Relaxed structures: I41/a CaMoO4(001) on I4/mmm Ba2ZrS4(001)

1 cell of CaMoO4(001) on 1 of Ba2ZrS4(001), with [010] along [010]; the film is strained by −4.8% and −4.8% in the plane and +4.2% along its normal. The learned potential PET-MAD placed the film on the substrate, for up to three pairs of terminations. DFT then relaxed up to 6 Å on each side of the interface, with the rest of the substrate held and the rest of the film rigid, and the same atoms of each slab alone.

The strained slab of I41/a CaMoO4(001) alone (7 Ca, 7 Mo and 28 O atoms), relaxed in r2SCAN+rVV10:
42
Lattice="4.9585 0 0 0 4.9585 0 0 0 33.6" pbc="T T F"
O 3.3 1.286 6.982
O 1.62 3.618 6.984
Mo 2.46 2.451 7.983
Ca 4.939 4.93 8.012
O 1.206 1.615 8.936
O 3.716 3.286 8.937
O 3.688 0.776 9.926
O 1.234 4.121 9.925
Ca 4.938 2.45 10.898
Mo 2.46 4.929 10.91
O 1.669 1.207 11.893
O 3.252 3.696 11.896
O 4.139 1.192 12.861
O 0.782 3.711 12.856
Ca 2.458 2.45 13.855
Mo 4.939 4.928 13.856
O 1.206 0.768 14.848
O 3.722 4.122 14.855
O 3.723 1.642 15.802
O 1.205 3.246 15.806
Mo 4.939 2.449 16.8
Ca 2.459 4.928 16.802
O 0.782 1.232 17.801
O 4.139 3.671 17.797
O 3.261 1.232 18.747
O 1.659 3.671 18.753
Mo 2.46 2.449 19.748
Ca 4.938 4.929 19.746
O 1.243 1.643 20.746
O 3.685 3.247 20.74
O 3.704 0.757 21.716
O 1.222 4.132 21.713
Ca 4.937 2.449 22.717
Mo 2.458 4.929 22.691
O 1.659 1.2 23.677
O 3.255 3.7 23.678
O 4.11 1.222 24.698
O 0.806 3.676 24.697
Ca 2.456 2.448 25.599
Mo 4.935 4.927 25.655
O 1.15 0.814 26.645
O 3.759 4.083 26.643
